Relaxed structures from a DFT study of an adatom of Ge on free-standing monolayer GeSe (puckered)

They can include metastable forms and reference structures, such as a clean host or a free molecule. Learned potentials proposed many of the starting structures, and made any amorphous part.

A slab (Ge51Se50, charge -2), relaxed in r2SCAN+rVV10:
101
Lattice="18.8253 0 0 0 23.1651 0 0 0 19" pbc="T T F"
Ge -0.001 0.122 7.399
Ge 0 4.745 7.74
Ge 7.583 4.566 7.826
Ge 11.24 4.567 7.825
Ge 3.872 4.728 7.779
Ge 14.953 4.729 7.779
Ge 0 9.29 7.783
Ge 3.784 9.283 7.788
Ge 15.04 9.282 7.785
Ge 7.538 9.366 7.824
Ge 11.286 9.365 7.822
Se 9.411 12.025 7.763
Ge 7.534 13.833 7.845
Ge 11.289 13.832 7.841
Se 1.946 3.053 7.872
Se 16.879 3.053 7.872
Se 1.877 7.55 7.869
Se 16.948 7.55 7.867
Se 5.668 7.561 7.887
Se 9.411 7.625 7.913
Se 13.156 7.56 7.884
Se 5.583 12.161 7.931
Se 13.24 12.16 7.928
Ge 3.777 23.082 7.866
Ge 15.047 23.086 7.867
Se 9.412 2.785 8.042
Se 5.675 2.907 7.995
Se 13.148 2.909 7.995
Se 1.899 12.218 8.004
Se 16.926 12.217 8.001
Ge 0 13.949 7.993
Ge 3.774 13.974 7.981
Ge 15.051 13.972 7.977
Se 1.753 21.596 7.982
Se 17.069 21.599 7.985
Ge 7.42 22.969 8.044
Ge 11.401 22.972 8.044
Se 5.665 16.782 8.072
Se 13.156 16.776 8.066
Ge -0.002 18.508 8.109
Ge 7.571 18.467 8.058
Ge 11.252 18.465 8.055
Se 1.858 16.742 8.172
Se 9.411 16.707 8.166
Se 16.965 16.739 8.167
Se 9.412 21.357 8.184
Ge 15.089 18.495 8.341
Se 5.529 21.25 8.3
Se 13.294 21.253 8.297
Ge 3.731 18.501 8.353
Se 0 0.92 9.852
Se -0.001 5.27 10.194
Se 3.79 5.298 10.229
Se 7.554 5.273 10.242
Se 11.269 5.274 10.241
Se 15.034 5.299 10.228
Se -0.001 9.836 10.244
Se 3.754 9.8 10.24
Se 15.07 9.799 10.237
Se 3.705 0.667 10.285
Se 15.117 0.671 10.286
Ge 1.942 2.504 10.33
Ge 16.883 2.505 10.329
Ge 1.887 7.004 10.323
Ge 5.687 7.023 10.335
Ge 13.137 7.024 10.333
Ge 16.937 7.004 10.322
Se 7.528 9.904 10.259
Se 11.296 9.902 10.257
Ge 9.411 11.754 10.259
Se 7.538 14.186 10.284
Se 11.288 14.189 10.281
Se 7.487 0.567 10.439
Se 11.336 0.569 10.439
Ge 9.411 7.021 10.356
Ge 1.896 11.546 10.419
Ge 16.928 11.546 10.416
Ge 5.635 11.578 10.38
Ge 13.189 11.577 10.377
Se 15.033 14.494 10.446
Ge 5.626 2.334 10.457
Ge 9.411 2.263 10.507
Ge 13.196 2.337 10.457
Se -0.002 14.343 10.456
Se 3.79 14.498 10.45
Ge 13.184 16.312 10.546
Se 7.569 19.032 10.528
Se 11.255 19.031 10.524
Se 18.821 19.069 10.535
Ge 1.799 20.969 10.46
Ge 17.024 20.972 10.464
Ge 9.412 15.852 10.565
Ge 1.849 16.144 10.605
Ge 16.973 16.144 10.601
Ge 5.638 16.316 10.551
Ge 9.414 20.774 10.638
Se 3.961 18.486 10.821
Se 14.863 18.486 10.809
Ge 5.486 20.527 10.773
Ge 13.339 20.526 10.769
Ge 0.001 22.376 11.601

A slab (Ge51Se50, charge -2), relaxed in HSE06:
101
Lattice="18.9911 0 0 0 23.0254 0 0 0 19" pbc="T T F"
Ge 18.925 0.314 7.469
Se 1.695 21.584 7.71
Ge 15.095 0.021 7.947
Se 2.021 3.045 7.995
Se 17.059 3.082 8.009
Ge 7.647 4.58 8.037
Ge 3.957 4.72 7.981
Ge 11.315 4.657 8.035
Ge 0.053 4.759 7.951
Ge 15.105 4.786 8.013
Ge 18.781 18.155 7.995
Se 17.167 21.61 7.985
Ge 3.902 22.909 7.959
Se 5.751 2.879 8.136
Se 13.239 2.999 8.118
Se 1.945 7.504 8.109
Se 13.282 7.508 8.091
Se 17.148 7.456 8.09
Ge 0.035 9.219 8.074
Ge 15.204 9.199 8.071
Ge 3.841 9.267 8.109
Se 9.473 11.938 8.113
Ge 11.487 22.814 8.147
Se 9.509 2.828 8.184
Se 5.729 7.545 8.164
Se 9.444 7.617 8.174
Ge 11.356 9.346 8.168
Ge 7.585 9.377 8.153
Se 13.357 11.887 8.225
Ge 11.415 13.621 8.16
Ge 15.158 13.724 8.229
Se 17.002 16.339 8.2
Se 13.251 16.505 8.231
Ge 7.635 18.103 8.232
Ge 11.351 18.217 8.231
Ge 7.511 22.768 8.183
Se 1.929 12.082 8.305
Se 17.113 12.051 8.252
Se 5.603 12.196 8.295
Ge 0.018 13.792 8.253
Ge 7.547 13.903 8.323
Ge 3.754 13.951 8.315
Se 9.522 21.164 8.312
Se 9.569 16.415 8.434
Se 5.753 16.489 8.395
Ge 15.182 18.19 8.379
Se 13.434 21.132 8.37
Se 1.844 16.778 8.511
Se 5.615 21.03 8.483
Ge 3.372 18.849 8.916
Se 0.062 0.897 9.964
Ge 1.571 20.47 9.993
Se 3.747 0.579 10.367
Se 15.221 0.746 10.372
Ge 2.026 2.469 10.432
Ge 17.044 2.529 10.442
Se 0.057 5.179 10.416
Se 3.855 5.211 10.447
Se 18.612 18.917 10.351
Ge 17.077 20.974 10.444
Se 11.448 0.575 10.535
Se 7.615 5.192 10.473
Se 15.184 5.233 10.473
Se 11.355 5.273 10.476
Ge 17.125 6.921 10.54
Ge 13.252 7.018 10.54
Se 15.263 9.618 10.541
Se 0.023 9.695 10.548
Se 7.594 0.541 10.561
Ge 5.682 2.256 10.578
Ge 9.51 2.258 10.632
Ge 13.275 2.395 10.563
Ge 1.948 6.923 10.553
Ge 5.747 6.945 10.593
Ge 9.462 6.987 10.604
Se 3.795 9.723 10.572
Se 11.409 9.694 10.621
Se 7.549 9.869 10.607
Ge 9.457 11.689 10.597
Se 11.476 14.01 10.612
Ge 1.905 11.448 10.718
Ge 13.313 11.36 10.682
Ge 17.103 11.398 10.681
Ge 5.654 11.547 10.723
Se 18.974 14.221 10.709
Se 15.162 14.279 10.688
Ge 17.07 15.974 10.689
Ge 13.32 16.099 10.728
Se 7.756 18.816 10.683
Se 11.446 18.895 10.663
Se 7.707 13.999 10.786
Se 3.726 14.477 10.789
Ge 5.658 16.261 10.842
Se 15.051 18.332 10.846
Ge 13.574 20.389 10.828
Ge 9.573 20.597 10.765
Ge 9.599 15.688 10.877
Ge 1.765 16.08 10.927
Ge 5.793 20.374 11
Se 4.123 18.448 11.248
Ge 0.211 22.002 11.531

A slab (Ge51Se50, charge -2), relaxed in HSE06:
101
Lattice="18.9911 0 0 0 23.0254 0 0 0 19" pbc="T T F"
Ge 11.417 18.295 7.217
Se 17.091 21.236 7.241
Ge 15.133 22.888 7.183
Ge 11.378 13.822 7.295
Ge 15.219 13.765 7.279
Ge 7.568 13.851 7.347
Se 9.508 16.574 7.289
Se 13.357 16.595 7.312
Ge 7.606 18.421 7.344
Ge 15.224 18.387 7.275
Se 13.244 21.149 7.307
Ge 11.391 22.925 7.311
Ge 7.533 9.1 7.443
Ge 11.342 9.144 7.396
Ge 15.185 9.195 7.377
Se 17.137 12.045 7.438
Se 9.457 12.104 7.428
Se 13.296 12.06 7.38
Ge 0.03 13.802 7.357
Ge 3.797 13.839 7.395
Se 5.648 16.744 7.426
Se 17.153 16.707 7.412
Ge 0.039 18.498 7.433
Se 9.523 21.191 7.442
Ge 18.828 0.149 7.473
Se 13.32 2.909 7.499
Ge 11.364 4.577 7.483
Ge 15.246 4.641 7.461
Se 17.1 7.491 7.546
Ge 3.794 9.145 7.491
Ge 0.046 9.176 7.452
Se 1.921 12.079 7.509
Se 5.679 12.102 7.506
Se 1.918 16.741 7.51
Ge 3.789 18.538 7.476
Se 5.699 21.222 7.486
Ge 7.603 22.914 7.46
Se 9.449 2.848 7.628
Se 17.088 2.915 7.553
Se 9.448 7.399 7.609
Se 13.271 7.464 7.552
Ge 0.185 4.298 7.668
Ge 7.436 4.464 7.654
Se 1.917 7.442 7.68
Se 5.649 7.381 7.677
Ge 3.739 0.055 7.819
Ge 3.503 4.135 7.914
Se 1.735 21.475 7.867
Se 5.616 2.667 7.97
Se 1.695 2.469 8.636
Se 15.215 0.339 9.63
Ge 17.67 1.281 9.562
Se 11.411 14.383 9.728
Se 15.218 14.351 9.717
Se 11.458 18.806 9.672
Se 15.2 18.948 9.716
Ge 17.068 20.784 9.73
Se 11.501 0.476 9.766
Se 11.371 9.842 9.808
Se 15.174 9.834 9.809
Ge 13.28 11.574 9.843
Se 0.003 14.401 9.798
Se 3.8 14.442 9.833
Se 7.586 14.459 9.776
Ge 13.32 16.095 9.777
Ge 9.504 16.184 9.764
Se 7.684 18.819 9.778
Ge 13.288 20.62 9.773
Se 7.779 0.326 9.946
Ge 13.444 2.168 9.898
Se 11.404 5.143 9.933
Se 15.189 5.202 9.917
Se -0.002 9.824 9.886
Se 3.806 9.835 9.914
Se 7.591 9.821 9.852
Ge 9.477 11.569 9.885
Ge 17.083 11.551 9.903
Ge 17.087 16.119 9.856
Ge 1.893 16.16 9.937
Ge 5.695 16.213 9.878
Se 3.807 19.01 9.923
Se 18.915 18.994 9.885
Ge 9.549 20.51 9.883
Ge 9.581 2.135 10.038
Se 18.909 5.273 10.007
Ge 13.296 6.895 10.02
Ge 17.054 6.982 10.018
Ge 1.899 11.554 9.97
Ge 5.705 11.562 9.96
Ge 5.664 20.799 9.963
Se 7.58 5.145 10.064
Ge 5.66 6.872 10.149
Ge 9.494 6.857 10.072
Se 3.749 5.186 10.186
Ge 1.842 6.93 10.156
Se 4.038 0.076 10.262
Ge 1.815 20.766 10.253
Ge 5.781 1.878 10.379
Ge 1.512 2.166 11.337
Se 0.371 0.021 11.711
Ge 17.997 2.174 11.817

A slab (Ge51Se50), relaxed in r2SCAN+rVV10:
101
Lattice="18.8253 0 0 0 23.1651 0 0 0 19" pbc="T T F"
Se 16.936 21.502 7.171
Ge 0.092 0.066 7.345
Ge 7.483 18.422 7.341
Ge 15.043 18.481 7.279
Se 13.058 21.366 7.272
Ge 3.814 23.134 7.345
Ge 3.727 13.839 7.44
Ge 15.061 13.827 7.449
Ge 18.808 13.806 7.431
Ge 3.727 18.469 7.356
Ge 11.262 18.501 7.405
Ge 18.773 18.563 7.407
Se 1.905 21.422 7.42
Ge 7.492 23.09 7.395
Ge 11.182 23.128 7.414
Ge 14.905 23.089 7.387
Ge 3.813 4.661 7.522
Ge 3.793 9.212 7.519
Ge 7.585 9.201 7.526
Ge 18.801 9.175 7.533
Ge 7.531 13.872 7.463
Ge 11.31 13.856 7.464
Se 5.581 16.697 7.486
Se 9.407 16.734 7.518
Se 13.173 16.784 7.525
Se 16.94 16.795 7.517
Se 9.344 21.346 7.492
Se 5.63 21.352 7.483
Se 1.927 2.933 7.619
Se 5.71 2.938 7.618
Ge 7.637 4.628 7.587
Ge 18.818 4.63 7.569
Ge 11.344 9.191 7.582
Ge 15.058 9.172 7.579
Se 1.865 12.084 7.608
Se 5.637 12.149 7.609
Se 9.424 12.147 7.638
Se 13.182 12.118 7.645
Se 16.929 12.094 7.627
Se 1.787 16.818 7.562
Se 1.902 7.493 7.676
Se 5.693 7.489 7.691
Se 9.464 7.47 7.73
Se 9.478 2.839 7.771
Se 17 2.843 7.775
Ge 11.53 4.353 7.811
Ge 14.994 4.389 7.814
Se 16.925 7.44 7.755
Se 13.194 7.454 7.803
Se 13.31 2.576 8.436
Ge 16.782 20.958 9.539
Se 15.054 19.21 9.709
Ge 13.135 20.947 9.748
Ge 15.574 0.104 9.84
Se 0.191 0.428 9.838
Se 3.826 0.513 9.814
Se 7.462 18.987 9.788
Se 3.706 19.061 9.799
Se 11.125 0.241 9.948
Se 7.454 0.445 9.871
Se 3.707 14.484 9.883
Se 7.509 14.503 9.903
Se 11.308 14.514 9.906
Se 15.063 14.491 9.887
Se 18.793 14.469 9.873
Se 11.282 19.111 9.851
Se 18.713 19.313 9.87
Ge 5.62 20.741 9.943
Ge 1.906 20.9 9.895
Ge 1.969 2.218 10.041
Ge 5.67 2.243 10.04
Se 0.05 5.187 10.026
Se 3.8 5.185 9.988
Se 7.567 5.177 10.044
Se 0.005 9.818 9.975
Se 3.782 9.837 9.963
Se 15.068 9.84 10.015
Se 7.541 9.863 9.966
Se 11.301 9.862 10.016
Ge 1.829 16.204 10.017
Ge 5.602 16.216 9.964
Ge 9.401 16.236 9.99
Ge 13.188 16.228 9.995
Ge 16.934 16.213 9.985
Ge 9.335 20.752 9.961
Ge 1.914 6.917 10.138
Ge 1.883 11.548 10.074
Ge 5.649 11.581 10.072
Ge 9.417 11.593 10.102
Ge 13.192 11.577 10.116
Ge 16.956 11.554 10.1
Ge 9.366 2.064 10.167
Ge 17.114 2.062 10.191
Se 11.31 5.204 10.163
Se 15.118 5.185 10.192
Ge 5.681 6.906 10.151
Ge 9.431 6.927 10.195
Ge 16.996 6.913 10.226
Ge 13.22 6.907 10.272
Ge 12.712 2.02 10.901
Se 14.359 0.48 11.829

A slab (Ge51Se50), relaxed in HSE06:
101
Lattice="18.9911 0 0 0 23.0254 0 0 0 19" pbc="T T F"
Se 17.085 21.36 7.165
Ge 0.085 0.074 7.348
Ge 7.547 18.326 7.342
Ge 15.177 18.372 7.269
Se 13.182 21.223 7.272
Ge 15.195 13.747 7.42
Ge 18.977 13.724 7.402
Ge 3.765 13.766 7.414
Ge 7.595 13.809 7.44
Ge 11.407 13.786 7.439
Ge 3.753 18.374 7.357
Ge 11.366 18.404 7.406
Ge 18.937 18.46 7.399
Se 1.922 21.295 7.407
Ge 15.044 22.947 7.379
Ge 3.851 23.005 7.354
Ge 7.563 22.953 7.407
Ge 11.289 22.984 7.436
Ge 3.847 4.632 7.514
Ge 7.652 9.145 7.496
Ge 15.188 9.129 7.55
Ge 18.974 9.129 7.502
Ge 3.832 9.155 7.487
Se 5.625 16.599 7.455
Se 9.491 16.636 7.486
Se 1.8 16.717 7.542
Se 13.29 16.677 7.494
Se 17.094 16.686 7.486
Se 5.681 21.217 7.473
Se 9.43 21.203 7.484
Se 1.938 2.906 7.603
Se 5.763 2.905 7.602
Ge 7.71 4.592 7.583
Ge 18.975 4.608 7.573
Se 1.923 7.437 7.631
Se 5.748 7.427 7.647
Ge 11.44 9.144 7.551
Se 1.887 12.004 7.556
Se 13.296 12.041 7.594
Se 17.081 12.01 7.575
Se 5.69 12.078 7.561
Se 9.503 12.08 7.589
Se 9.547 7.416 7.692
Se 17.077 7.398 7.706
Se 9.573 2.8 7.765
Se 17.144 2.818 7.796
Ge 11.645 4.311 7.816
Ge 15.118 4.356 7.83
Se 13.308 7.409 7.759
Se 13.427 2.534 8.463
Ge 16.934 20.806 9.526
Se 15.196 19.068 9.707
Ge 13.26 20.817 9.747
Se 0.196 0.412 9.839
Se 3.859 0.5 9.824
Se 18.961 14.361 9.848
Se 3.734 18.941 9.803
Se 7.523 18.852 9.793
Ge 15.72 0.089 9.853
Se 7.52 0.427 9.884
Se 0.011 9.756 9.945
Se 3.821 9.773 9.929
Se 7.608 9.802 9.933
Se 3.741 14.385 9.861
Se 7.574 14.415 9.884
Se 11.407 14.419 9.884
Se 15.198 14.385 9.862
Ge 5.65 16.127 9.931
Se 11.386 18.976 9.857
Se 18.867 19.197 9.867
Ge 5.67 20.617 9.932
Ge 1.919 20.789 9.881
Se 11.215 0.2 9.967
Ge 1.986 2.211 10.025
Ge 5.721 2.235 10.026
Se 7.636 5.143 10.034
Se 0.051 5.175 10.021
Se 3.834 5.152 9.976
Se 11.397 9.806 9.985
Se 15.2 9.781 9.986
Ge 1.907 11.487 10.022
Ge 5.702 11.52 10.023
Ge 17.108 11.493 10.049
Ge 1.848 16.097 9.993
Ge 9.484 16.148 9.956
Ge 13.305 16.126 9.961
Ge 17.086 16.105 9.953
Ge 9.423 20.62 9.952
Ge 1.938 6.897 10.098
Ge 5.733 6.872 10.111
Ge 9.496 11.536 10.052
Ge 13.305 11.52 10.065
Ge 9.454 2.041 10.162
Ge 17.284 2.047 10.211
Se 11.415 5.182 10.156
Se 15.251 5.191 10.187
Ge 9.516 6.898 10.159
Ge 13.331 6.901 10.234
Ge 17.148 6.912 10.182
Ge 12.817 1.98 10.922
Se 14.475 0.43 11.835

A slab (Ge51Se50, charge +2), relaxed in HSE06:
101
Lattice="18.9911 0 0 0 23.0254 0 0 0 19" pbc="T T F"
Ge 18.985 0.031 7.441
Ge 18.984 18.056 7.449
Se 1.857 21.373 7.713
Se 17.12 21.374 7.716
Ge 7.615 0.035 7.812
Ge 11.363 0.035 7.813
Ge 3.846 0.121 7.753
Ge 15.134 0.122 7.756
Ge 3.845 4.645 7.809
Ge 7.609 4.581 7.849
Ge 11.371 4.581 7.85
Ge 15.134 4.644 7.811
Ge 18.985 4.708 7.804
Ge 18.985 9.169 7.848
Ge 18.985 13.677 7.822
Ge 3.748 18.38 7.828
Ge 15.231 18.381 7.831
Se 5.697 2.844 7.923
Se 9.49 2.826 7.945
Se 13.283 2.844 7.925
Se 1.899 2.941 7.878
Se 17.08 2.94 7.88
Ge 7.613 9.14 7.899
Ge 11.366 9.14 7.9
Ge 3.828 9.166 7.87
Ge 15.151 9.166 7.872
Ge 3.832 13.701 7.851
Ge 15.147 13.701 7.853
Ge 7.601 13.784 7.917
Ge 11.379 13.784 7.919
Se 1.958 16.509 7.882
Se 17.02 16.509 7.885
Ge 7.576 18.507 7.925
Ge 11.405 18.507 7.926
Se 5.663 21.355 7.897
Se 13.316 21.355 7.899
Se 1.913 7.44 7.957
Se 5.713 7.412 8.002
Se 9.49 7.386 8.014
Se 13.266 7.412 8.004
Se 17.066 7.441 7.959
Se 1.918 11.981 7.979
Se 5.748 12.009 8.05
Se 17.062 11.981 7.98
Se 9.49 21.299 7.952
Se 13.231 12.009 8.051
Se 9.49 12.074 8.101
Se 5.66 16.764 8.099
Se 9.491 16.798 8.092
Se 13.32 16.763 8.101
Se 18.986 0.72 9.921
Se 18.986 18.767 9.895
Ge 1.662 20.583 9.999
Ge 17.317 20.583 10.002
Se 3.752 0.596 10.218
Se 15.227 0.596 10.221
Se 7.577 0.547 10.289
Se 11.401 0.546 10.29
Ge 2 2.453 10.316
Ge 16.98 2.452 10.318
Se 3.786 5.107 10.291
Se 7.587 5.076 10.326
Se 11.392 5.076 10.326
Se 15.194 5.107 10.292
Se 18.985 5.163 10.273
Se 3.808 9.7 10.339
Se 15.171 9.701 10.341
Se 18.986 9.694 10.316
Se 3.801 14.302 10.318
Se 15.179 14.3 10.32
Se 18.986 14.267 10.284
Se 3.627 19.198 10.317
Se 15.352 19.199 10.319
Ge 5.708 2.312 10.387
Ge 9.489 2.287 10.407
Ge 13.271 2.312 10.389
Ge 1.907 6.888 10.415
Ge 17.072 6.888 10.416
Se 7.606 9.684 10.371
Se 11.373 9.684 10.372
Se 7.588 14.43 10.376
Se 11.391 14.429 10.378
Ge 1.89 15.983 10.385
Ge 17.089 15.982 10.388
Se 7.524 19.145 10.365
Se 11.455 19.146 10.366
Ge 9.489 20.848 10.438
Ge 5.671 20.927 10.376
Ge 13.307 20.928 10.377
Ge 5.711 6.832 10.457
Ge 9.489 6.814 10.471
Ge 13.269 6.832 10.458
Ge 1.901 11.423 10.451
Ge 5.713 11.42 10.509
Ge 13.266 11.42 10.51
Ge 17.079 11.424 10.452
Ge 5.654 16.079 10.544
Ge 13.326 16.078 10.547
Ge 9.489 16.167 10.539
Ge 9.489 11.418 10.555
Ge 18.987 21.905 11.559

A slab (Ge51Se50, charge +1, net moment 1 μB), relaxed in HSE06:
101
Lattice="18.9911 0 0 0 23.0254 0 0 0 19" pbc="T T F"
Ge 18.979 4.582 7.425
Ge 18.964 22.816 7.53
Ge 3.849 4.695 7.643
Ge 7.571 0.036 7.727
Se 1.875 2.916 7.654
Ge 7.664 4.631 7.679
Ge 11.457 4.575 7.715
Ge 15.213 4.605 7.725
Se 1.955 7.585 7.748
Ge 7.661 9.192 7.689
Ge 11.424 9.187 7.716
Ge 15.183 9.223 7.712
Ge 0.013 9.297 7.694
Ge 3.894 9.285 7.66
Ge 0.007 13.79 7.702
Ge 3.838 13.791 7.704
Ge 7.647 13.793 7.723
Ge 11.412 13.779 7.73
Ge 15.186 13.791 7.719
Ge 0.013 18.334 7.683
Ge 3.822 18.319 7.679
Ge 7.596 18.364 7.708
Ge 11.381 18.404 7.727
Ge 15.175 18.372 7.706
Se 17.067 21.145 7.743
Ge 15.183 22.948 7.71
Ge 3.768 22.999 7.691
Ge 11.382 23.007 7.702
Se 5.698 2.935 7.765
Se 9.531 2.864 7.815
Se 9.539 7.442 7.819
Se 5.739 7.474 7.784
Se 13.322 7.453 7.835
Se 17.117 7.514 7.821
Se 9.528 12.041 7.838
Se 1.922 12.059 7.801
Se 5.744 12.061 7.813
Se 17.09 12.059 7.827
Se 1.919 16.6 7.809
Se 5.725 16.605 7.833
Se 17.086 16.636 7.818
Se 1.934 21.2 7.788
Se 13.268 21.241 7.792
Se 13.362 2.845 7.868
Se 17.172 2.902 7.871
Se 13.307 12.04 7.853
Se 9.493 16.654 7.862
Se 13.268 16.66 7.852
Se 5.662 21.332 7.894
Se 9.45 21.318 7.85
Se 0.104 5.368 9.871
Se -0.001 0.386 10.01
Ge 1.721 2.154 9.957
Se 3.804 5.218 10.096
Se 7.624 5.157 10.146
Se 3.84 9.776 10.133
Se 0.016 18.905 10.142
Se 3.81 18.9 10.142
Se 15.207 0.431 10.176
Se 11.398 0.546 10.163
Se 3.709 0.73 10.17
Se 7.546 0.657 10.173
Ge 5.708 2.454 10.233
Se 11.43 5.148 10.173
Se 15.241 5.196 10.175
Ge 5.757 6.92 10.242
Ge 2.057 7.094 10.189
Se 7.628 9.737 10.152
Se 11.419 9.734 10.181
Se 15.221 9.742 10.181
Se 0.029 9.791 10.154
Se 0.008 14.336 10.163
Se 3.821 14.322 10.169
Se 7.623 14.331 10.19
Se 11.403 14.345 10.19
Se 15.193 14.359 10.176
Se 7.578 18.975 10.167
Se 11.374 19.005 10.176
Se 15.183 18.958 10.162
Ge 17.098 20.645 10.224
Ge 13.358 2.198 10.321
Ge 17.26 2.239 10.295
Ge 9.524 2.32 10.279
Ge 9.54 6.886 10.279
Ge 13.294 6.906 10.296
Ge 17.02 7.023 10.263
Ge 1.941 11.525 10.259
Ge 5.757 11.499 10.268
Ge 9.522 11.472 10.294
Ge 13.302 11.474 10.308
Ge 17.104 11.511 10.285
Ge 1.918 16.056 10.276
Ge 5.719 16.053 10.298
Ge 9.508 16.076 10.322
Ge 13.291 16.088 10.309
Ge 17.1 16.079 10.281
Ge 1.912 20.611 10.264
Ge 5.671 20.657 10.336
Ge 9.474 20.721 10.306
Ge 13.302 20.736 10.263
Ge 0.382 3.6 11.575

A slab (Ge51Se50, charge +1, net moment 1 μB), relaxed in HSE06:
101
Lattice="18.9911 0 0 0 23.0254 0 0 0 19" pbc="T T F"
Ge 15.179 23.02 7.421
Ge 15.166 18.238 7.545
Ge 0.047 0.109 7.643
Ge 3.864 0.046 7.679
Ge 11.412 0.022 7.726
Se 17.147 3.002 7.745
Ge 3.86 4.606 7.687
Ge 7.624 4.603 7.714
Ge 11.383 4.64 7.709
Ge 0.095 4.701 7.657
Ge 15.205 4.713 7.691
Ge 0.039 9.212 7.711
Ge 3.848 9.213 7.729
Ge 7.612 9.197 7.736
Ge 11.386 9.211 7.727
Ge 15.199 9.212 7.709
Ge 0.023 13.739 7.694
Ge 3.798 13.785 7.723
Ge 7.583 13.825 7.742
Ge 11.377 13.792 7.721
Ge 15.205 13.754 7.701
Ge 7.585 18.425 7.712
Ge 11.387 18.368 7.728
Ge 18.961 18.416 7.703
Ge 3.773 18.477 7.736
Se 17.064 21.353 7.654
Ge 7.658 23.015 7.717
Se 1.937 2.888 7.783
Se 5.739 2.857 7.816
Se 9.522 2.87 7.832
Se 13.318 2.931 7.817
Se 1.945 7.482 7.816
Se 5.728 7.459 7.842
Se 13.291 7.481 7.829
Se 17.114 7.481 7.803
Se 1.926 12.026 7.846
Se 17.111 12.02 7.823
Se 13.287 12.056 7.833
Se 13.27 16.566 7.765
Se 17.125 16.62 7.806
Se 9.472 16.661 7.809
Se 5.732 21.304 7.818
Se 1.898 21.375 7.766
Se 9.508 7.459 7.856
Se 5.695 12.076 7.874
Se 9.47 12.081 7.867
Se 1.864 16.748 7.908
Se 5.653 16.735 7.862
Se 9.563 21.286 7.874
Se 13.37 21.344 7.871
Se 15.296 0.784 9.865
Se 15.193 18.843 10.022
Ge 16.919 20.608 9.962
Se 0 0.632 10.096
Se 3.823 0.574 10.144
Se 0.041 5.193 10.13
Se 7.63 0.567 10.173
Se 11.442 0.615 10.175
Ge 1.954 2.335 10.242
Ge 17.245 2.51 10.186
Se 7.619 5.147 10.18
Se 3.827 5.151 10.151
Se 11.423 5.157 10.178
Se 15.221 5.207 10.152
Se 0.022 9.738 10.178
Se 3.825 9.748 10.197
Se 7.604 9.761 10.198
Se 11.394 9.773 10.186
Se 15.2 9.75 10.172
Se 0.011 14.32 10.157
Se 15.209 14.323 10.16
Se 3.78 14.394 10.183
Se 7.576 14.424 10.191
Se 11.386 14.378 10.178
Ge 13.3 16.064 10.244
Se 11.41 18.882 10.193
Se 7.599 18.992 10.172
Se 3.747 19.104 10.18
Se 18.901 19.177 10.178
Ge 1.911 20.901 10.235
Ge 5.739 2.304 10.276
Ge 9.496 2.326 10.293
Ge 13.222 2.44 10.26
Ge 1.957 6.915 10.269
Ge 5.721 6.884 10.297
Ge 9.502 6.887 10.31
Ge 13.305 6.926 10.286
Ge 17.133 6.94 10.26
Ge 1.92 11.469 10.31
Ge 5.709 11.492 10.333
Ge 9.491 11.502 10.323
Ge 13.301 11.494 10.294
Ge 17.11 11.471 10.289
Ge 17.104 16.03 10.282
Ge 5.676 16.14 10.319
Ge 9.504 16.155 10.28
Ge 9.558 20.646 10.329
Ge 13.457 20.693 10.3
Ge 5.725 20.767 10.284
Ge 1.873 16.075 10.351
Ge 15.577 22.05 11.579

A slab (Ge51Se50), relaxed in HSE06:
101
Lattice="18.9911 0 0 0 23.0254 0 0 0 19" pbc="T T F"
Ge 18.955 22.982 7.422
Ge 7.673 0.01 7.639
Ge 3.807 0.05 7.606
Ge 7.671 4.575 7.585
Ge 11.431 4.562 7.631
Ge 15.169 4.597 7.649
Ge 3.894 4.701 7.564
Ge 18.988 4.681 7.62
Ge 3.803 9.177 7.569
Ge 7.628 9.219 7.585
Ge 11.404 9.213 7.604
Ge 15.172 9.205 7.609
Ge 18.962 9.184 7.589
Ge 3.768 13.705 7.569
Ge 7.541 13.705 7.555
Ge 11.329 13.804 7.625
Ge 18.981 13.774 7.631
Ge 11.319 18.309 7.634
Se 5.737 2.881 7.702
Se 1.961 3.008 7.684
Se 1.879 7.446 7.667
Se 5.723 7.464 7.653
Se 9.523 7.475 7.695
Se 13.296 7.462 7.737
Se 17.061 7.456 7.722
Se 1.872 11.992 7.692
Se 5.649 11.965 7.664
Se 9.432 11.988 7.653
Se 13.267 12.096 7.713
Se 17.061 12.086 7.727
Ge 15.151 13.844 7.668
Se 13.181 16.521 7.661
Se 17.075 16.556 7.744
Ge 18.914 18.318 7.692
Ge 3.745 18.427 7.678
Ge 7.532 18.414 7.666
Se 1.841 21.305 7.683
Se 5.695 21.354 7.729
Ge 11.518 22.914 7.745
Se 9.549 2.822 7.759
Se 13.316 2.832 7.809
Se 17.1 2.897 7.779
Se 9.377 16.64 7.754
Se 1.884 16.67 7.799
Se 5.617 16.71 7.816
Ge 15.102 18.279 7.765
Se 9.537 21.264 7.802
Ge 15.246 22.933 7.82
Se 13.393 21.174 7.994
Se 17.222 21.334 8.135
Se 0.147 0.823 9.828
Se 3.81 0.637 10.042
Se 3.841 5.224 10.024
Se 7.625 5.182 10.028
Se 3.783 9.691 10.033
Se 7.589 9.734 10.045
Se 18.966 9.735 10.047
Se 3.779 14.253 10.036
Se 7.51 14.264 10.023
Ge 1.691 20.582 10.016
Se 7.623 0.57 10.092
Ge 2.064 2.519 10.134
Se 0.012 5.21 10.072
Se 11.401 5.18 10.077
Se 15.199 5.169 10.103
Ge 1.925 6.948 10.131
Ge 5.752 6.949 10.112
Se 11.382 9.789 10.055
Se 15.17 9.788 10.058
Ge 1.891 11.44 10.15
Ge 5.676 11.435 10.133
Ge 9.474 11.518 10.123
Se 0.014 14.285 10.095
Se 11.288 14.279 10.061
Se 15.151 14.372 10.129
Se 11.298 18.828 10.109
Se 7.516 19.028 10.113
Se 3.732 19.152 10.141
Se 11.425 0.552 10.174
Se 15.232 0.64 10.228
Ge 5.752 2.33 10.162
Ge 9.538 2.289 10.225
Ge 17.046 2.44 10.232
Ge 9.507 6.92 10.151
Ge 13.285 6.91 10.193
Ge 17.087 6.928 10.182
Ge 13.266 11.535 10.165
Ge 17.078 11.496 10.173
Ge 1.903 15.988 10.241
Ge 5.648 15.983 10.237
Ge 9.425 15.982 10.203
Ge 17.077 16.043 10.206
Ge 13.278 16.188 10.16
Se 15.035 18.491 10.214
Se 0.011 18.8 10.199
Ge 9.502 20.656 10.249
Ge 5.704 20.847 10.195
Ge 13.279 2.326 10.281
Ge 13.347 20.352 10.414
Ge 17.389 20.791 10.62
Ge 0.47 22.117 11.578
